Relaxed structures from a DFT study of an N dangling bond (backed by two Si) near the interface of Si3N4 on the polar faces of GaN

They can include metastable forms and reference structures, such as a clean host or a free molecule. Learned potentials proposed many of the starting structures, and made any amorphous part.

A reaction's end (Ga75H20N146Si50, net moment 1 μB), relaxed in r2SCAN:
291
Lattice="11.4786 0 0 -0.4415 11.4701 0 -0.2932 -0.2245 23.9293" pbc="T T T"
H 7.25 10.294 0.021
N 10.161 1.234 0.441
N 0.034 6.632 0.548
N 9.186 4.407 0.687
N 1.686 0.433 0.84
N 6.993 1.967 0.796
N 3.839 2.715 0.835
N 0.764 3.568 0.834
N 6.134 4.983 0.768
N 2.168 8.858 0.829
N 10.539 9.636 0.783
N 4.301 11.094 0.775
N 3.059 5.778 0.866
N 8.305 7.356 0.929
N 5.265 8.08 0.893
N 7.418 10.404 1.01
Ga 8.739 2.5 1.248
Ga 10.135 7.841 1.349
Ga 9.233 10.975 1.314
Ga 6.528 0.274 1.442
Ga 0.403 1.681 1.356
Ga 5.691 3.172 1.406
Ga 10.953 4.876 1.419
Ga 4.753 6.263 1.415
Ga 1.785 7.031 1.366
Ga 0.842 10.184 1.384
Ga 3.373 0.904 1.451
Ga 2.584 4.086 1.463
Ga 7.847 5.561 1.462
Ga 3.917 9.341 1.488
Ga 6.999 8.615 1.559
N 0.356 1.741 3.335
N 8.796 2.504 3.268
N 10.968 4.831 3.34
N 10.106 7.846 3.312
N 9.22 10.937 3.295
N 6.533 0.195 3.397
N 3.474 0.947 3.403
N 5.654 3.259 3.368
N 2.571 4.001 3.407
N 7.875 5.548 3.382
N 4.815 6.316 3.385
N 1.693 7.089 3.352
N 3.91 9.363 3.409
N 0.815 10.122 3.359
N 7.002 8.611 3.463
Ga 1.682 0.45 3.985
Ga 10.092 1.236 3.989
Ga 7.012 1.995 3.956
Ga 3.901 2.733 4.027
Ga 0.804 3.508 3.997
Ga 9.211 4.266 3.982
Ga 6.102 5.028 4.02
Ga 3.025 5.805 3.983
Ga -0.051 6.601 4.016
Ga 8.352 7.334 4.017
Ga 2.122 8.861 4.02
Ga 10.531 9.646 3.974
Ga 7.456 10.427 4.004
Ga 5.229 8.082 4.056
Ga 4.344 11.157 4.053
N 7.007 1.984 5.93
N 9.215 4.271 5.934
N 3.022 5.801 5.949
N 10.528 9.644 5.934
N 1.687 0.454 5.959
N 10.093 1.22 5.954
N 3.901 2.739 5.979
N 0.809 3.507 5.954
N 6.114 5.029 5.963
N -0.066 6.579 5.963
N 8.343 7.341 5.958
N 5.226 8.091 5.991
N 2.13 8.871 5.97
N 7.454 10.411 5.957
N 4.342 11.156 5.998
Ga 6.559 0.205 6.597
Ga 3.445 0.962 6.621
Ga 0.379 1.728 6.623
Ga 8.763 2.489 6.584
Ga 5.673 3.239 6.592
Ga 2.576 4.019 6.601
Ga 10.98 4.784 6.591
Ga 7.883 5.549 6.564
Ga 4.783 6.295 6.601
Ga 1.713 7.081 6.594
Ga 10.103 7.874 6.6
Ga 7.003 8.621 6.575
Ga 3.894 9.367 6.611
Ga 0.809 10.147 6.619
Ga 9.216 10.908 6.607
N 8.758 2.491 8.538
N 5.666 3.231 8.546
N 10.992 4.784 8.544
N 7.878 5.559 8.502
N 1.718 7.08 8.538
N 6.996 8.621 8.52
N 6.547 0.189 8.56
N 3.445 0.961 8.578
N 0.389 1.723 8.597
N 2.577 4.012 8.562
N 4.786 6.281 8.55
N 10.109 7.899 8.55
N 3.892 9.35 8.551
N 0.817 10.143 8.591
N 9.215 10.904 8.568
Ga 9.205 4.295 9.128
Ga -0.054 6.595 9.139
Ga 8.334 7.348 9.12
Ga 5.234 8.075 9.141
Ga 10.086 1.222 9.195
Ga 6.993 1.973 9.188
Ga 3.897 2.744 9.219
Ga 0.833 3.508 9.244
Ga 6.128 5.011 9.16
Ga 3.012 5.791 9.205
Ga 2.134 8.852 9.221
Ga 7.444 10.391 9.185
Ga 4.318 11.135 9.175
Ga 1.706 0.436 9.284
Ga 10.546 9.674 9.282
N 8.344 7.369 11.035
N 10.063 1.236 11.135
N 9.197 4.333 11.052
N 6.141 4.975 11.114
N -0.06 6.627 11.059
N 5.245 8.035 11.078
N 4.277 11.084 11.112
N 6.993 1.953 11.157
N 3.896 2.747 11.178
N 0.828 3.52 11.244
N 3.003 5.786 11.157
N 2.146 8.822 11.178
N 7.432 10.385 11.154
N 1.716 0.42 11.267
N 10.554 9.734 11.314
Ga 6.479 0.145 11.709
Ga 8.774 2.558 11.698
Ga 10.958 4.861 11.655
Ga 7.872 5.616 11.717
Ga 4.796 6.24 11.712
Ga 10.091 7.891 11.731
Ga 6.998 8.579 11.702
Ga 3.932 9.273 11.749
Ga 5.668 3.207 11.777
Ga 1.673 7.042 11.818
Ga 3.489 0.951 11.867
Ga 0.349 1.704 11.855
Ga 2.603 4.035 11.933
Ga 9.129 10.992 11.867
Ga 0.928 10.093 12.006
H 3.756 1.101 13.445
H 0.2 1.526 13.392
N 6.117 -0.021 13.542
N 8.944 2.943 13.551
N 10.786 5.195 13.587
N 8.077 5.77 13.634
N 5.002 6.085 13.613
N 9.997 7.814 13.628
N 6.981 8.271 13.591
N 1.405 7.104 13.743
N 4.058 8.667 13.741
N 2.958 4.224 13.828
N 9.039 -0.02 13.928
N 5.576 3.113 13.883
N 1.559 9.793 13.948
H -0.025 4.53 14.006
H 6.548 3.365 14.104
Si 9.144 4.565 14.085
H 4.263 9.604 14.124
Si 8.401 7.413 14.15
Si 5.494 7.597 14.197
Si -0.22 6.829 14.267
Si 4.561 4.63 14.374
H 0.437 2.664 14.456
Si 2.382 8.322 14.48
H 9.339 10.956 14.483
Si 5.624 1.308 14.572
Si 6.975 11.153 14.612
Si 8.846 1.7 14.708
N 0.532 3.405 15.157
Si 0.88 10.58 15.236
N 7.268 1.353 15.277
Si 2.144 3.915 15.293
N 1.522 0.788 15.467
N 10.665 10.639 15.679
N 9.189 4.322 15.753
N 4.665 0.455 15.889
N 10.1 1.83 15.908
N 3.3 2.729 15.916
N 5.696 7.638 15.907
N 8.471 7.853 15.856
N 6.596 10.162 15.925
N -0.388 6.787 16.017
N 4.7 4.793 16.099
Si 10.598 3.457 16.185
N 2.808 8.038 16.168
Si -0.091 0.803 16.28
Si 3.014 1.114 16.269
H 9.028 5.115 16.36
N 1.95 5.26 16.409
Si 7.041 8.577 16.444
Si 9.809 7.589 16.901
Si 4.378 7.929 16.9
N 1.294 10.027 16.876
Si 5.284 10.864 16.916
Si 4.51 3.319 17.036
H 6.435 2.085 17.068
Si 3.451 5.397 17.211
Si 0.494 5.755 17.163
Si -0.352 10.206 17.304
N 4.253 9.582 17.52
N 11.067 4.213 17.618
Si 2.514 9.176 17.596
N 5.703 2.356 17.729
H 6.814 6.044 17.842
N 2.642 1.437 17.874
N 10.315 8.918 17.941
N -0.144 0.321 17.994
N 9.398 6.441 18.094
N 4.075 6.703 18.099
N 6.867 0.117 18.168
N 3.497 4.035 18.237
N 7.091 8.762 18.155
N 0.606 6.749 18.595
H 8.743 2.141 18.662
Si 7.929 5.992 18.8
Si 2.662 2.734 18.943
Si 7.383 10.357 18.879
N 9.647 2.207 19.124
Si 10.064 3.888 19.061
Si 5.93 1.27 19.152
N 8.357 4.426 19.341
N 2.111 8.854 19.324
Si 10.374 0.687 19.41
Si 10.566 6.518 19.38
N 8.987 10.673 19.503
Si 10.118 9.3 19.644
Si 6.505 8.126 19.723
Si 4.28 6.277 19.826
N 4.987 -0.057 19.946
Si 1.608 7.276 19.946
N 1.288 3.041 19.965
N 3.802 2.314 20.134
N 10.926 4.984 20.084
N 5.435 4.906 20.175
N 2.569 5.872 20.28
N 7.502 6.862 20.253
N 9.9 7.778 20.324
N 4.897 7.927 20.272
N 6.646 9.756 20.316
N 6.402 2.474 20.371
Si 7.117 4.039 20.442
N 2.15 0.338 20.462
Si 1.125 4.662 20.617
N -0.019 9.895 20.593
Si 1.721 10.083 20.553
Si 3.778 0.747 20.784
Si 4.897 3.371 20.758
Si 4.782 9.742 20.798
Si 1.134 1.605 21.038
N 10.995 0.937 21.131
H -0.38 10.708 21.109
Si 8.696 7.377 21.476
H 0.171 8.243 21.53
N 0.706 7.375 21.568
N 3.135 9.89 21.659
Si 7.26 10.099 21.917
N 8.366 0.289 22.144
N 7.367 4.302 22.179
N 0.776 4.834 22.327
N 8.203 8.75 22.327
N 4.522 3.64 22.418
N 9.548 6.031 22.369
N 5.528 10.15 22.4
H 7.566 0.83 22.495
N 4.074 0.94 22.466
Si 9.808 1.261 22.493
N 1.676 2.3 22.531
N 10.124 3.036 22.519
H 5.502 6.124 22.571
Si -0.16 6.243 22.653
Si 8.973 4.399 22.84
Si 5.79 4.725 22.947
Si 3.428 2.407 23.041
Si 0.384 3.352 23.04
Si 4.047 10.831 22.951
H 1.929 8.63 23.736
H 10.173 9.396 23.691
H 7.957 7.283 23.848
H 5.012 7.909 23.803

A reaction's end (Ga75H22N146Si50, net moment 1 μB), relaxed in HSE06:
293
Lattice="11.4786 0 0 -0.4415 11.4701 0 -0.2932 -0.2245 23.9293" pbc="T T T"
H 7.245 10.303 0.024
N 10.164 1.239 0.444
N 0.028 6.639 0.545
N 9.186 4.412 0.686
N 6.996 1.971 0.818
N 3.841 2.723 0.842
N 0.763 3.574 0.839
N 6.132 4.986 0.762
N 2.167 8.864 0.838
N 10.539 9.642 0.792
N 4.306 11.094 0.777
N 1.688 0.439 0.862
N 3.056 5.783 0.887
N 8.306 7.363 0.931
N 5.266 8.084 0.901
N 7.419 10.408 1.011
Ga 8.742 2.505 1.252
Ga 9.232 10.979 1.318
Ga 0.405 1.688 1.36
Ga 5.694 3.179 1.411
Ga 10.952 4.883 1.418
Ga 4.754 6.266 1.418
Ga 1.781 7.036 1.369
Ga 10.134 7.847 1.355
Ga 0.842 10.189 1.395
Ga 6.532 0.276 1.451
Ga 3.378 0.908 1.454
Ga 2.583 4.09 1.47
Ga 7.846 5.567 1.457
Ga 3.918 9.344 1.494
Ga 7 8.62 1.564
N 0.355 1.746 3.339
N 8.799 2.509 3.271
N 10.968 4.837 3.339
N 10.106 7.85 3.316
N 9.22 10.942 3.299
N 6.534 0.198 3.404
N 3.478 0.951 3.406
N 5.655 3.264 3.372
N 2.57 4.003 3.412
N 7.876 5.552 3.379
N 4.817 6.319 3.389
N 1.691 7.093 3.355
N 3.91 9.367 3.414
N 0.815 10.126 3.367
N 7.004 8.615 3.467
Ga 1.683 0.455 3.984
Ga 10.092 1.24 3.992
Ga 7.014 1.999 3.956
Ga 3.902 2.737 4.029
Ga 0.802 3.513 3.999
Ga 9.212 4.271 3.982
Ga 6.104 5.032 4.022
Ga 3.025 5.809 3.981
Ga -0.052 6.604 4.018
Ga 8.352 7.336 4.019
Ga 2.123 8.864 4.023
Ga 10.53 9.65 3.978
Ga 7.457 10.43 4.009
Ga 5.23 8.086 4.059
Ga 4.345 11.16 4.057
N 7.008 1.987 5.93
N 9.215 4.275 5.934
N 3.023 5.804 5.948
N 10.528 9.647 5.937
N 1.689 0.457 5.96
N 10.093 1.223 5.956
N 3.903 2.742 5.98
N 0.809 3.511 5.955
N 6.116 5.032 5.964
N -0.066 6.582 5.964
N 8.343 7.343 5.96
N 5.228 8.094 5.993
N 2.131 8.874 5.972
N 7.455 10.413 5.96
N 4.344 11.158 6
Ga 6.561 0.208 6.599
Ga 3.447 0.964 6.621
Ga 0.381 1.731 6.621
Ga 8.763 2.492 6.584
Ga 5.674 3.242 6.592
Ga 2.578 4.023 6.599
Ga 10.98 4.788 6.591
Ga 7.885 5.551 6.565
Ga 4.784 6.298 6.6
Ga 1.713 7.083 6.593
Ga 10.103 7.877 6.601
Ga 7.005 8.624 6.577
Ga 3.896 9.37 6.612
Ga 0.809 10.15 6.617
Ga 9.216 10.911 6.609
N 8.759 2.494 8.537
N 5.667 3.233 8.545
N 10.992 4.787 8.543
N 7.88 5.561 8.503
N 4.788 6.283 8.548
N 1.718 7.081 8.535
N 6.998 8.623 8.521
N 6.549 0.191 8.561
N 3.448 0.962 8.577
N 0.389 1.725 8.594
N 2.579 4.014 8.559
N 10.109 7.9 8.55
N 3.894 9.352 8.551
N 0.817 10.143 8.588
N 9.215 10.906 8.57
Ga 9.206 4.296 9.128
Ga -0.054 6.596 9.138
Ga 8.335 7.35 9.121
Ga 5.235 8.076 9.14
Ga 10.087 1.224 9.191
Ga 6.994 1.975 9.187
Ga 3.898 2.746 9.216
Ga 0.834 3.511 9.239
Ga 6.128 5.013 9.158
Ga 3.014 5.794 9.202
Ga 2.135 8.853 9.216
Ga 7.445 10.393 9.187
Ga 4.32 11.136 9.176
Ga 1.707 0.438 9.277
Ga 10.546 9.674 9.281
N 8.345 7.368 11.035
N 10.064 1.238 11.132
N 9.199 4.333 11.052
N 6.143 4.975 11.111
N -0.06 6.627 11.058
N 5.248 8.035 11.077
N 4.282 11.082 11.114
N 6.994 1.956 11.156
N 3.897 2.748 11.174
N 0.831 3.524 11.236
N 3.006 5.792 11.151
N 2.148 8.82 11.17
N 7.432 10.387 11.158
N 1.716 0.419 11.255
N 10.554 9.734 11.312
Ga 6.479 0.15 11.712
Ga 8.776 2.557 11.698
Ga 10.96 4.861 11.652
Ga 7.874 5.615 11.716
Ga 4.799 6.24 11.709
Ga 10.091 7.889 11.731
Ga 7 8.578 11.701
Ga 3.931 9.268 11.744
Ga 0.354 1.706 11.842
Ga 5.668 3.208 11.774
Ga 1.673 7.043 11.816
Ga 3.487 0.95 11.859
Ga 2.606 4.041 11.925
Ga 9.131 10.995 11.861
Ga 0.931 10.092 11.995
H 3.728 1.097 13.442
H 0.213 1.526 13.387
N 6.124 0.009 13.55
N 8.95 2.943 13.55
N 10.791 5.19 13.585
N 8.083 5.762 13.632
N 5.013 6.08 13.607
N 9.994 7.805 13.628
N 6.984 8.264 13.589
N 1.399 7.106 13.741
N 4.06 8.661 13.733
N 2.955 4.247 13.816
N 9.041 -0.006 13.93
N 5.576 3.114 13.889
N 1.559 9.786 13.927
H -0.023 4.527 14.007
H 6.544 3.376 14.106
Si 9.154 4.563 14.081
Si 8.399 7.403 14.148
H 4.263 9.592 14.121
Si 5.498 7.592 14.191
Si -0.223 6.824 14.265
Si 4.555 4.633 14.372
H 0.452 2.663 14.462
Si 2.383 8.319 14.476
H 9.34 10.974 14.486
Si 5.645 1.331 14.586
Si 6.981 11.171 14.614
Si 8.86 1.708 14.713
N 0.546 3.404 15.159
Si 0.87 10.554 15.219
N 7.282 1.363 15.292
Si 2.151 3.938 15.283
N 1.538 0.758 15.466
N 9.202 4.315 15.747
N 10.653 10.653 15.654
N 4.673 0.477 15.895
N 10.122 1.832 15.908
N 3.31 2.758 15.894
N 5.704 7.633 15.898
N 8.467 7.843 15.854
N 6.606 10.168 15.919
N -0.398 6.776 16.013
N 4.691 4.809 16.099
Si 3.023 1.15 16.23
Si 10.613 3.458 16.182
N 2.822 8.032 16.158
Si -0.071 0.799 16.276
H 9.034 5.101 16.359
N 1.944 5.266 16.413
Si 7.041 8.578 16.436
N 1.239 9.922 16.82
Si 9.799 7.572 16.898
Si 4.384 7.928 16.886
Si 5.299 10.867 16.905
Si 4.5 3.336 17.035
H 6.408 2.076 17.071
Si 3.446 5.417 17.206
Si 0.484 5.756 17.163
Si -0.382 10.181 17.27
N 4.271 9.571 17.485
N 11.069 4.218 17.618
Si 2.516 9.192 17.593
N 5.679 2.354 17.73
N 2.565 1.553 17.808
H 6.811 6.046 17.85
N 10.278 8.911 17.929
N -0.131 0.296 17.985
N 9.399 6.426 18.095
N 4.076 6.715 18.1
N 6.851 0.123 18.171
N 3.506 4.063 18.246
N 7.086 8.771 18.15
H 2.362 11.17 18.339
N 0.598 6.753 18.591
H 3.047 10.954 18.581
H 8.764 2.139 18.663
Si 7.93 5.988 18.805
Si 7.376 10.364 18.876
Si 2.663 2.776 18.956
N 9.672 2.208 19.111
Si 10.07 3.894 19.059
Si 5.914 1.284 19.156
N 8.36 4.424 19.348
N 2.115 8.844 19.332
Si 10.39 0.683 19.404
Si 10.565 6.519 19.381
N 8.984 10.68 19.494
Si 10.109 9.302 19.628
Si 6.507 8.129 19.716
Si 4.278 6.281 19.82
Si 1.603 7.274 19.938
N 4.995 -0.055 19.969
N 1.305 3.057 19.992
N 3.823 2.293 20.105
N 10.931 4.987 20.085
N 5.435 4.909 20.185
N 2.566 5.876 20.28
N 7.501 6.863 20.251
N 9.895 7.784 20.319
N 4.901 7.932 20.271
N 6.647 9.757 20.315
N 6.402 2.484 20.369
Si 7.114 4.049 20.446
N 2.147 0.342 20.518
Si 1.126 4.679 20.628
N -0.021 9.9 20.569
Si 1.721 10.079 20.559
Si 3.779 0.743 20.814
Si 4.898 3.368 20.754
Si 4.792 9.739 20.809
N 10.999 0.943 21.134
Si 1.137 1.615 21.057
H -0.38 10.71 21.088
Si 8.693 7.379 21.471
H 0.146 8.23 21.497
N 0.692 7.371 21.552
N 3.147 9.903 21.66
Si 7.27 10.098 21.914
N 8.377 0.283 22.152
N 7.367 4.305 22.181
N 0.773 4.843 22.334
N 8.202 8.747 22.325
N 4.516 3.638 22.411
N 9.544 6.034 22.365
N 5.537 10.152 22.403
H 7.575 0.826 22.489
N 4.086 0.95 22.484
Si 9.815 1.262 22.5
N 1.679 2.313 22.546
N 10.126 3.038 22.526
H 5.492 6.122 22.566
Si -0.171 6.246 22.649
Si 8.973 4.401 22.841
Si 5.787 4.724 22.939
Si 0.382 3.361 23.047
Si 4.059 10.835 22.956
Si 3.428 2.414 23.051
H 1.928 8.64 23.747
H 10.176 9.4 23.702
H 5.014 7.912 23.813
H 7.964 7.297 23.851

A reaction's end (Ga75H22N146Si50, net moment 1 μB), relaxed in HSE06:
293
Lattice="11.4786 0 0 -0.4415 11.4701 0 -0.2932 -0.2245 23.9293" pbc="T T T"
H 7.241 10.309 0.027
N 10.166 1.234 0.448
N 0.034 6.632 0.537
N 9.187 4.407 0.685
N 6.999 1.968 0.819
N 3.845 2.718 0.842
N 0.766 3.571 0.837
N 6.133 4.983 0.759
N 2.17 8.861 0.839
N 10.542 9.639 0.792
N 4.311 11.09 0.783
N 1.691 0.436 0.862
N 3.059 5.78 0.884
N 8.309 7.36 0.928
N 5.269 8.081 0.901
N 7.421 10.405 1.014
Ga 8.743 2.503 1.256
Ga 9.235 10.974 1.322
Ga 0.408 1.685 1.364
Ga 5.697 3.177 1.413
Ga 10.954 4.879 1.416
Ga 4.756 6.264 1.417
Ga 1.784 7.033 1.367
Ga 10.139 7.843 1.351
Ga 0.844 10.186 1.396
Ga 6.535 0.274 1.457
Ga 3.381 0.904 1.457
Ga 2.586 4.087 1.469
Ga 7.848 5.565 1.456
Ga 3.921 9.34 1.498
Ga 7.003 8.617 1.564
N 0.357 1.746 3.34
N 8.801 2.508 3.274
N 10.97 4.836 3.337
N 10.109 7.849 3.313
N 9.223 10.941 3.302
N 6.536 0.198 3.408
N 3.479 0.951 3.408
N 5.657 3.264 3.373
N 2.572 4.003 3.41
N 7.877 5.552 3.377
N 4.819 6.319 3.387
N 1.693 7.093 3.353
N 3.912 9.367 3.416
N 0.817 10.126 3.368
N 7.006 8.615 3.467
Ga 1.685 0.455 3.987
Ga 10.094 1.24 3.995
Ga 7.015 2 3.96
Ga 3.904 2.737 4.03
Ga 0.804 3.513 4
Ga 9.214 4.272 3.982
Ga 6.105 5.033 4.022
Ga 3.026 5.809 3.981
Ga -0.05 6.604 4.018
Ga 8.354 7.336 4.018
Ga 2.124 8.864 4.024
Ga 10.532 9.649 3.979
Ga 7.459 10.43 4.011
Ga 5.232 8.085 4.06
Ga 4.347 11.16 4.06
N 7.009 1.99 5.932
N 9.216 4.278 5.934
N 3.023 5.807 5.947
N 10.529 9.649 5.938
N 1.689 0.46 5.961
N 10.094 1.226 5.958
N 3.904 2.745 5.98
N 0.81 3.514 5.955
N 6.117 5.035 5.964
N -0.065 6.585 5.964
N 8.345 7.346 5.959
N 5.229 8.097 5.993
N 2.132 8.877 5.972
N 7.456 10.416 5.962
N 4.345 11.161 6.002
Ga 6.562 0.211 6.6
Ga 3.448 0.967 6.622
Ga 0.381 1.734 6.622
Ga 8.764 2.495 6.586
Ga 5.675 3.246 6.593
Ga 2.578 4.027 6.6
Ga 10.981 4.791 6.592
Ga 7.886 5.555 6.566
Ga 4.785 6.301 6.601
Ga 1.714 7.086 6.594
Ga 10.104 7.879 6.603
Ga 7.006 8.626 6.578
Ga 3.896 9.372 6.613
Ga 0.81 10.153 6.62
Ga 9.217 10.913 6.612
N 8.759 2.499 8.539
N 5.668 3.239 8.544
N 10.993 4.793 8.544
N 7.88 5.567 8.503
N 4.788 6.289 8.547
N 1.718 7.089 8.536
N 6.998 8.628 8.522
N 6.549 0.196 8.561
N 3.448 0.968 8.576
N 0.39 1.731 8.595
N 2.578 4.021 8.559
N 10.11 7.905 8.552
N 3.894 9.357 8.552
N 0.817 10.15 8.59
N 9.215 10.911 8.572
Ga 9.206 4.303 9.128
Ga -0.053 6.603 9.142
Ga 8.335 7.356 9.123
Ga 5.235 8.082 9.141
Ga 10.087 1.23 9.192
Ga 6.994 1.98 9.188
Ga 3.898 2.752 9.215
Ga 0.834 3.517 9.239
Ga 6.128 5.019 9.158
Ga 3.013 5.802 9.202
Ga 2.135 8.859 9.22
Ga 7.443 10.398 9.189
Ga 4.32 11.142 9.176
Ga 1.708 0.444 9.278
Ga 10.547 9.68 9.284
N 8.344 7.377 11.038
N 10.064 1.246 11.133
N 9.2 4.341 11.052
N 6.141 4.983 11.109
N 3.005 5.805 11.149
N -0.059 6.637 11.062
N 5.247 8.044 11.076
N 4.28 11.091 11.112
N 6.993 1.961 11.156
N 3.896 2.757 11.171
N 0.829 3.531 11.236
N 2.146 8.832 11.174
N 7.428 10.393 11.159
N 1.718 0.429 11.258
N 10.553 9.743 11.316
Ga 6.476 0.156 11.715
Ga 8.774 2.566 11.695
Ga 10.961 4.87 11.652
Ga 7.872 5.622 11.714
Ga 4.798 6.251 11.709
Ga 10.09 7.898 11.736
Ga 6.997 8.584 11.707
Ga 3.931 9.277 11.749
Ga 0.354 1.713 11.842
Ga 5.667 3.217 11.773
Ga 1.674 7.056 11.825
Ga 3.491 0.961 11.856
Ga 2.605 4.054 11.921
Ga 9.127 11.002 11.858
Ga 0.93 10.104 12.002
H 3.756 1.116 13.445
H 0.218 1.519 13.388
N 8.943 2.952 13.547
N 6.104 0.002 13.55
N 10.797 5.197 13.587
N 8.083 5.769 13.628
N 5.014 6.091 13.605
N 9.989 7.812 13.633
N 6.978 8.271 13.597
N 1.396 7.137 13.748
N 4.056 8.678 13.732
N 2.948 4.269 13.802
N 9.019 0.006 13.926
N 5.573 3.124 13.872
N 1.555 9.821 13.937
H -0.015 4.535 14.006
H 6.542 3.377 14.093
Si 9.155 4.572 14.077
H 4.268 9.607 14.12
Si 8.394 7.407 14.151
Si 5.487 7.603 14.2
Si -0.222 6.836 14.267
Si 4.551 4.641 14.358
H 0.453 2.655 14.457
Si 2.382 8.349 14.494
H 9.316 10.981 14.478
Si 5.603 1.33 14.577
Si 6.962 11.176 14.616
Si 8.831 1.718 14.707
N 0.556 3.39 15.159
Si 0.861 10.569 15.237
N 7.254 1.371 15.284
Si 2.175 3.91 15.272
N 1.516 0.774 15.532
N 9.206 4.324 15.743
N 10.63 10.652 15.654
N 4.663 0.457 15.911
N 10.093 1.839 15.905
N 3.354 2.726 15.851
N 5.683 7.644 15.909
N 8.458 7.834 15.859
N 6.612 10.173 15.928
N -0.4 6.774 16.014
N 4.697 4.815 16.09
Si 10.615 3.46 16.17
N 2.816 8.097 16.169
Si -0.12 0.793 16.262
Si 3.029 1.158 16.262
H 9.046 5.11 16.356
N 1.952 5.254 16.404
Si 7.03 8.574 16.441
N 1.209 9.915 16.828
Si 9.794 7.563 16.899
Si 4.351 7.934 16.898
Si 5.309 10.866 16.921
Si 4.528 3.329 16.978
H 6.395 2.029 17.069
Si 3.445 5.386 17.209
Si 0.494 5.754 17.153
Si -0.404 10.173 17.269
N 4.316 9.57 17.535
N 11.074 4.207 17.612
N 5.667 2.331 17.721
Si 2.547 9.335 17.658
H 6.814 6.043 17.848
N 2.568 1.282 17.946
N 10.259 8.907 17.932
N -0.126 0.304 17.994
H 1.668 0.821 18.115
N 9.404 6.413 18.096
N 4.067 6.687 18.1
N 6.862 0.126 18.182
N 3.492 3.981 18.201
N 7.094 8.764 18.155
H 2.64 11.101 18.271
N 0.6 6.747 18.587
H 8.76 2.129 18.66
Si 7.933 5.982 18.803
Si 7.376 10.355 18.882
Si 2.693 2.705 18.956
Si 10.068 3.885 19.048
N 9.665 2.2 19.114
Si 5.905 1.271 19.165
N 8.363 4.417 19.343
Si 10.374 0.678 19.426
Si 10.573 6.503 19.379
N 2.124 8.846 19.353
N 8.986 10.672 19.498
Si 10.11 9.289 19.636
Si 6.51 8.118 19.715
Si 4.281 6.272 19.817
Si 1.61 7.263 19.926
N 4.997 -0.083 19.968
N 1.327 3.015 19.975
N 3.861 2.255 20.094
N 10.943 4.965 20.075
N 5.432 4.892 20.172
N 2.567 5.852 20.263
N 7.503 6.851 20.251
N 9.902 7.766 20.318
N 4.904 7.916 20.273
N 6.653 9.744 20.321
N 6.415 2.473 20.368
Si 7.12 4.04 20.442
N 2.147 0.317 20.543
Si 1.14 4.654 20.61
N -0.022 9.888 20.577
Si 1.726 10.061 20.579
Si 3.786 0.707 20.817
Si 4.909 3.352 20.754
Si 4.794 9.726 20.81
N 10.997 0.935 21.141
Si 1.14 1.593 21.071
H -0.384 10.692 21.101
N 0.702 7.356 21.544
Si 8.698 7.365 21.469
H 0.157 8.216 21.494
N 3.155 9.892 21.676
Si 7.274 10.082 21.919
N 8.38 0.271 22.156
N 7.368 4.299 22.177
N 0.781 4.825 22.319
N 8.211 8.733 22.325
N 4.518 3.626 22.407
N 9.552 6.019 22.359
N 5.544 10.138 22.408
H 7.576 0.811 22.489
N 4.093 0.938 22.486
Si 9.813 1.254 22.511
N 1.684 2.303 22.548
N 10.127 3.029 22.528
H 5.488 6.112 22.558
Si -0.161 6.231 22.64
Si 8.975 4.392 22.84
Si 5.787 4.716 22.936
Si 0.385 3.353 23.046
Si 4.068 10.825 22.964
Si 3.435 2.402 23.053
H 1.934 8.64 23.748
H 10.179 9.399 23.703
H 7.966 7.298 23.849
H 5.016 7.912 23.813
